Relaxed surfaces of Ni11As10Bi3 (R-3m)

Miller indices refer to the conventional cell with roughly a = 3.6 Å, c = 102.8 Å. A slab's termination, or an adsorbate's site, needn't be the most stable one. Unless it was free, the lattice is the bulk crystal's, which may come from another functional.

A (0001) slab (10 As, 3 Bi and 11 Ni atoms), relaxed in RPBE with the first 22 atoms held:
24
Lattice="3.6768 0 0 -1.8384 3.1842 0 0 0 46.266" pbc="T T F"
Bi 0 0 6.029
Ni 0 2.123 7.729
As 1.838 1.061 8.855
Ni 0 2.123 10.212
As 0 0 11.461
Ni 0 2.123 12.741
As 1.838 1.061 14.02
Ni 0 2.123 15.29
As 0 0 16.559
Ni 0 2.123 17.834
As 1.838 1.061 19.107
Ni 0 2.123 20.378
As 0 0 21.648
Ni 0 2.123 22.921
As 1.838 1.061 24.196
Ni 0 2.123 25.465
As 0 0 26.735
Ni 0 2.123 28.014
As 1.838 1.061 29.294
Ni 0 2.123 30.543
As 0 0 31.891
Ni 0 2.123 33.038
Bi 1.838 1.061 34.81
Bi 0 0 37.562

A (0001) slab with H added as an adsorbate (30 As, 9 Bi, 1 H and 33 Ni atoms), relaxed in RPBE with the first 66 atoms held:
73
Lattice="0 6.3683 0 -5.5151 3.1842 0 0 0 46.266" pbc="T T F"
Bi 0 0 6.029
Bi -1.838 3.184 6.029
Bi -3.677 6.368 6.029
Ni -3.677 2.123 7.729
Ni 0 2.123 7.729
Ni -1.838 5.307 7.729
As -1.838 1.061 8.855
As -3.677 4.246 8.855
As 0 4.246 8.855
Ni -3.677 2.123 10.212
Ni 0 2.123 10.212
Ni -1.838 5.307 10.212
As 0 0 11.461
As -1.838 3.184 11.461
As -3.677 6.368 11.461
Ni -3.677 2.123 12.741
Ni 0 2.123 12.741
Ni -1.838 5.307 12.741
As -1.838 1.061 14.02
As -3.677 4.246 14.02
As 0 4.246 14.02
Ni -3.677 2.123 15.29
Ni 0 2.123 15.29
Ni -1.838 5.307 15.29
As 0 0 16.559
As -1.838 3.184 16.559
As -3.677 6.368 16.559
Ni -3.677 2.123 17.834
Ni 0 2.123 17.834
Ni -1.838 5.307 17.834
As -1.838 1.061 19.107
As -3.677 4.246 19.107
As 0 4.246 19.107
Ni -3.677 2.123 20.378
Ni 0 2.123 20.378
Ni -1.838 5.307 20.378
As 0 0 21.648
As -1.838 3.184 21.648
As -3.677 6.368 21.648
Ni -3.677 2.123 22.921
Ni 0 2.123 22.921
Ni -1.838 5.307 22.921
As -1.838 1.061 24.196
As -3.677 4.246 24.196
As 0 4.246 24.196
Ni -3.677 2.123 25.465
Ni 0 2.123 25.465
Ni -1.838 5.307 25.465
As 0 0 26.735
As -1.838 3.184 26.735
As -3.677 6.368 26.735
Ni -3.677 2.123 28.014
Ni 0 2.123 28.014
Ni -1.838 5.307 28.014
As -1.838 1.061 29.294
As -3.677 4.246 29.294
As 0 4.246 29.294
Ni -3.677 2.123 30.543
Ni 0 2.123 30.543
Ni -1.838 5.307 30.543
As 0 0 31.891
As -1.838 3.184 31.891
As -3.677 6.368 31.891
Ni -3.677 2.123 33.038
Ni 0 2.123 33.038
Ni -1.838 5.307 33.038
Bi -1.891 1.092 34.795
Bi 0 4.185 34.795
Bi -3.624 4.276 34.795
Bi -1.838 3.185 37.601
Bi -3.676 6.368 37.601
Bi -5.514 3.185 38.072
H -5.505 3.19 39.913

A (0001) slab with H added as an adsorbate (30 As, 9 Bi, 1 H and 33 Ni atoms), relaxed in RPBE with the first 63 atoms held:
73
Lattice="0 6.3683 0 -5.5151 3.1842 0 0 0 46.266" pbc="T T F"
Bi 0 0 6.237
Bi -1.838 3.184 6.237
Bi -3.677 6.368 6.237
Bi -1.838 1.061 8.991
Bi -3.677 4.246 8.991
Bi 0 4.246 8.991
Ni -3.677 2.123 10.728
Ni 0 2.123 10.728
Ni -1.838 5.307 10.728
As 0 0 11.875
As -1.838 3.184 11.875
As -3.677 6.368 11.875
Ni -3.677 2.123 13.223
Ni 0 2.123 13.223
Ni -1.838 5.307 13.223
As -1.838 1.061 14.472
As -3.677 4.246 14.472
As 0 4.246 14.472
Ni -3.677 2.123 15.752
Ni 0 2.123 15.752
Ni -1.838 5.307 15.752
As 0 0 17.03
As -1.838 3.184 17.03
As -3.677 6.368 17.03
Ni -3.677 2.123 18.301
Ni 0 2.123 18.301
Ni -1.838 5.307 18.301
As -1.838 1.061 19.57
As -3.677 4.246 19.57
As 0 4.246 19.57
Ni -3.677 2.123 20.845
Ni 0 2.123 20.845
Ni -1.838 5.307 20.845
As 0 0 22.118
As -1.838 3.184 22.118
As -3.677 6.368 22.118
Ni -3.677 2.123 23.388
Ni 0 2.123 23.388
Ni -1.838 5.307 23.388
As -1.838 1.061 24.658
As -3.677 4.246 24.658
As 0 4.246 24.658
Ni -3.677 2.123 25.932
Ni 0 2.123 25.932
Ni -1.838 5.307 25.932
As 0 0 27.207
As -1.838 3.184 27.207
As -3.677 6.368 27.207
Ni -3.677 2.123 28.476
Ni 0 2.123 28.476
Ni -1.838 5.307 28.476
As -1.838 1.061 29.746
As -3.677 4.246 29.746
As 0 4.246 29.746
Ni -3.677 2.123 31.025
Ni 0 2.123 31.025
Ni -1.838 5.307 31.025
As 0 0 32.305
As -1.838 3.184 32.305
As -3.677 6.368 32.305
Ni -3.677 2.123 33.554
Ni 0 2.123 33.554
Ni -1.838 5.307 33.554
As -3.678 4.246 34.743
As -0.004 4.251 35.008
As -1.845 7.431 35.008
Ni -3.678 2.253 36.034
Ni -5.414 5.249 36.037
Ni -1.952 5.243 36.034
Bi -1.795 3.159 37.748
Bi -5.454 3.208 37.824
Bi -3.667 6.303 37.824
H -3.876 4.36 38.812

A (0001) slab with H added as an adsorbate (30 As, 9 Bi, 1 H and 33 Ni atoms), relaxed in RPBE with the first 66 atoms held:
73
Lattice="0 6.3683 0 -5.5151 3.1842 0 0 0 46.266" pbc="T T F"
Bi 0 0 6.029
Bi -1.838 3.184 6.029
Bi -3.677 6.368 6.029
Ni -3.677 2.123 7.729
Ni 0 2.123 7.729
Ni -1.838 5.307 7.729
As -1.838 1.061 8.855
As -3.677 4.246 8.855
As 0 4.246 8.855
Ni -3.677 2.123 10.212
Ni 0 2.123 10.212
Ni -1.838 5.307 10.212
As 0 0 11.461
As -1.838 3.184 11.461
As -3.677 6.368 11.461
Ni -3.677 2.123 12.741
Ni 0 2.123 12.741
Ni -1.838 5.307 12.741
As -1.838 1.061 14.02
As -3.677 4.246 14.02
As 0 4.246 14.02
Ni -3.677 2.123 15.29
Ni 0 2.123 15.29
Ni -1.838 5.307 15.29
As 0 0 16.559
As -1.838 3.184 16.559
As -3.677 6.368 16.559
Ni -3.677 2.123 17.834
Ni 0 2.123 17.834
Ni -1.838 5.307 17.834
As -1.838 1.061 19.107
As -3.677 4.246 19.107
As 0 4.246 19.107
Ni -3.677 2.123 20.378
Ni 0 2.123 20.378
Ni -1.838 5.307 20.378
As 0 0 21.648
As -1.838 3.184 21.648
As -3.677 6.368 21.648
Ni -3.677 2.123 22.921
Ni 0 2.123 22.921
Ni -1.838 5.307 22.921
As -1.838 1.061 24.196
As -3.677 4.246 24.196
As 0 4.246 24.196
Ni -3.677 2.123 25.465
Ni 0 2.123 25.465
Ni -1.838 5.307 25.465
As 0 0 26.735
As -1.838 3.184 26.735
As -3.677 6.368 26.735
Ni -3.677 2.123 28.014
Ni 0 2.123 28.014
Ni -1.838 5.307 28.014
As -1.838 1.061 29.294
As -3.677 4.246 29.294
As 0 4.246 29.294
Ni -3.677 2.123 30.543
Ni 0 2.123 30.543
Ni -1.838 5.307 30.543
As 0 0 31.891
As -1.838 3.184 31.891
As -3.677 6.368 31.891
Ni -3.677 2.123 33.038
Ni 0 2.123 33.038
Ni -1.838 5.307 33.038
Bi -1.845 1.066 34.799
Bi -3.684 4.249 34.799
Bi -5.5 7.421 34.813
Bi -3.944 6.523 37.623
Bi -1.675 2.996 37.656
Bi -5.271 3.136 37.656
H -1.394 5.05 38.041

A (0001) slab (30 As, 9 Bi and 33 Ni atoms), relaxed in RPBE with the first 66 atoms held:
72
Lattice="0 6.3683 0 -5.5151 3.1842 0 0 0 46.266" pbc="T T F"
Bi 0 0 6.029
Bi -1.838 3.184 6.029
Bi -3.677 6.368 6.029
Ni -3.677 2.123 7.729
Ni 0 2.123 7.729
Ni -1.838 5.307 7.729
As -1.838 1.061 8.855
As -3.677 4.246 8.855
As 0 4.246 8.855
Ni -3.677 2.123 10.212
Ni 0 2.123 10.212
Ni -1.838 5.307 10.212
As 0 0 11.461
As -1.838 3.184 11.461
As -3.677 6.368 11.461
Ni -3.677 2.123 12.741
Ni 0 2.123 12.741
Ni -1.838 5.307 12.741
As -1.838 1.061 14.02
As -3.677 4.246 14.02
As 0 4.246 14.02
Ni -3.677 2.123 15.29
Ni 0 2.123 15.29
Ni -1.838 5.307 15.29
As 0 0 16.559
As -1.838 3.184 16.559
As -3.677 6.368 16.559
Ni -3.677 2.123 17.834
Ni 0 2.123 17.834
Ni -1.838 5.307 17.834
As -1.838 1.061 19.107
As -3.677 4.246 19.107
As 0 4.246 19.107
Ni -3.677 2.123 20.378
Ni 0 2.123 20.378
Ni -1.838 5.307 20.378
As 0 0 21.648
As -1.838 3.184 21.648
As -3.677 6.368 21.648
Ni -3.677 2.123 22.921
Ni 0 2.123 22.921
Ni -1.838 5.307 22.921
As -1.838 1.061 24.196
As -3.677 4.246 24.196
As 0 4.246 24.196
Ni -3.677 2.123 25.465
Ni 0 2.123 25.465
Ni -1.838 5.307 25.465
As 0 0 26.735
As -1.838 3.184 26.735
As -3.677 6.368 26.735
Ni -3.677 2.123 28.014
Ni 0 2.123 28.014
Ni -1.838 5.307 28.014
As -1.838 1.061 29.294
As -3.677 4.246 29.294
As 0 4.246 29.294
Ni -3.677 2.123 30.543
Ni 0 2.123 30.543
Ni -1.838 5.307 30.543
As 0 0 31.891
As -1.838 3.184 31.891
As -3.677 6.368 31.891
Ni -3.677 2.123 33.038
Ni 0 2.123 33.038
Ni -1.838 5.307 33.038
Bi -1.838 1.062 34.822
Bi -3.677 4.246 34.816
Bi -5.514 7.43 34.822
Bi -5.265 3.328 37.669
Bi -2.101 3.327 37.668
Bi -3.685 6.069 37.668
